Relaxed surfaces of Sc5S7 (C2/m)

Miller indices refer to the conventional cell with roughly a = 12.1 Å, b = 3.6 Å, c = 11.1 Å, beta = 104.3°. A slab's termination, or an adsorbate's site, needn't be the most stable one. Unless it was free, the lattice is the bulk crystal's, which may come from another functional.

A (001) slab (7 S and 5 Sc atoms), relaxed in RPBE with the first 4 atoms held:
12
Lattice="3.6185 0 0 -1.8092 6.0979 0 0 0 24.2308" pbc="T T F"
S 1.809 1.788 10.326
Sc 0 3.155 11.775
S 1.809 5.009 12.096
S 1.809 1.958 13.635
S 0 1.258 7.299
Sc 1.809 2.787 8.068
S 0 4.458 8.893
Sc 0 0.036 9.643
Sc 0 0.239 14.506
S 0 4.791 15.436
Sc 1.809 3.028 15.912
S 0 1.528 16.734

A (001) slab (7 S and 5 Sc atoms), relaxed in RPBE with the first 7 atoms held:
12
Lattice="3.6185 0 0 -1.8092 6.0979 0 0 0 24.2308" pbc="T T F"
S 0 1.258 6.049
Sc 1.809 2.787 6.818
S 0 4.458 7.643
Sc 0 0.036 8.393
S 1.809 1.788 9.076
Sc 0 3.155 10.525
S 1.809 5.009 10.846
S 1.809 1.928 12.269
Sc 0 0.228 13.195
S 0 4.775 14.115
Sc 1.809 3.01 14.559
S 0 1.527 15.406

A (001) slab (7 S and 5 Sc atoms), relaxed in RPBE with the first 7 atoms held:
12
Lattice="3.6185 0 0 -1.8092 6.0979 0 0 0 24.2308" pbc="T T F"
S 0 1.528 6.247
Sc 1.809 3.028 7.069
S 0 4.791 7.544
Sc 0 0.239 8.475
S 1.809 1.958 9.346
S 1.809 5.009 10.884
Sc 0 3.155 11.206
S 1.809 1.673 12.488
Sc 1.809 6.068 13.266
S 0 4.352 13.957
Sc 1.809 2.673 14.761
S 0 1.175 15.587

A (001) slab with H added as an adsorbate (1 H, 14 S and 10 Sc atoms), relaxed in RPBE with the first 14 atoms held:
25
Lattice="1.8092 6.0979 0 -7.2369 0 0 0 0 24.2308" pbc="T T F"
S -3.618 1.528 6.247
S 0 1.528 6.247
Sc -5.428 3.028 7.069
Sc -1.809 3.028 7.069
S -3.618 4.791 7.544
S 0 4.791 7.544
Sc -3.618 0.239 8.475
Sc 0 0.239 8.475
S -5.428 1.958 9.346
S -1.809 1.958 9.346
S -5.428 5.009 10.884
S -1.809 5.009 10.884
Sc -3.618 3.155 11.206
Sc 0 3.155 11.206
S -5.428 1.679 12.584
S -1.812 1.704 12.596
Sc -1.783 6.02 13.238
Sc 1.787 6.092 13.35
S -3.635 4.257 13.627
S 0.021 4.278 13.905
Sc -5.256 2.658 15.016
Sc -2.018 2.674 15.042
S -3.639 0.811 15.532
S -0.017 1.229 15.654
H -3.64 3.365 16.102

A (001) slab with H added as an adsorbate (1 H, 14 S and 10 Sc atoms), relaxed in RPBE with the first 14 atoms held:
25
Lattice="1.8092 6.0979 0 -7.2369 0 0 0 0 24.2308" pbc="T T F"
S -3.618 1.528 6.247
S 0 1.528 6.247
Sc -5.428 3.028 7.069
Sc -1.809 3.028 7.069
S -3.618 4.791 7.544
S 0 4.791 7.544
Sc -3.618 0.239 8.475
Sc 0 0.239 8.475
S -5.428 1.958 9.346
S -1.809 1.958 9.346
S -5.428 5.009 10.884
S -1.809 5.009 10.884
Sc -3.618 3.155 11.206
Sc 0 3.155 11.206
S -5.426 1.639 12.501
S -1.811 1.683 12.539
Sc -1.784 6.054 13.303
Sc 1.785 6.057 13.286
S -3.631 4.283 13.8
S 0.012 4.28 13.818
Sc -5.421 2.626 14.808
Sc -1.813 2.69 15.102
S -3.675 1.09 15.579
S 0.055 1.078 15.576
H -1.788 3.896 16.481

A (001) slab (14 S and 10 Sc atoms), relaxed in RPBE with the first 14 atoms held:
24
Lattice="1.8092 6.0979 0 -7.2369 0 0 0 0 24.2308" pbc="T T F"
S -3.618 1.528 6.247
S 0 1.528 6.247
Sc -5.428 3.028 7.069
Sc -1.809 3.028 7.069
S -3.618 4.791 7.544
S 0 4.791 7.544
Sc -3.618 0.239 8.475
Sc 0 0.239 8.475
S -5.428 1.958 9.346
S -1.809 1.958 9.346
S -5.428 5.009 10.884
S -1.809 5.009 10.884
Sc -3.618 3.155 11.206
Sc 0 3.155 11.206
S -5.428 1.667 12.484
S -1.809 1.668 12.485
Sc -5.428 6.067 13.268
Sc -1.809 6.066 13.266
S -3.619 4.348 13.953
S -0.001 4.349 13.956
Sc -5.429 2.671 14.757
Sc -1.809 2.671 14.759
S -3.619 1.174 15.59
S 0 1.173 15.59
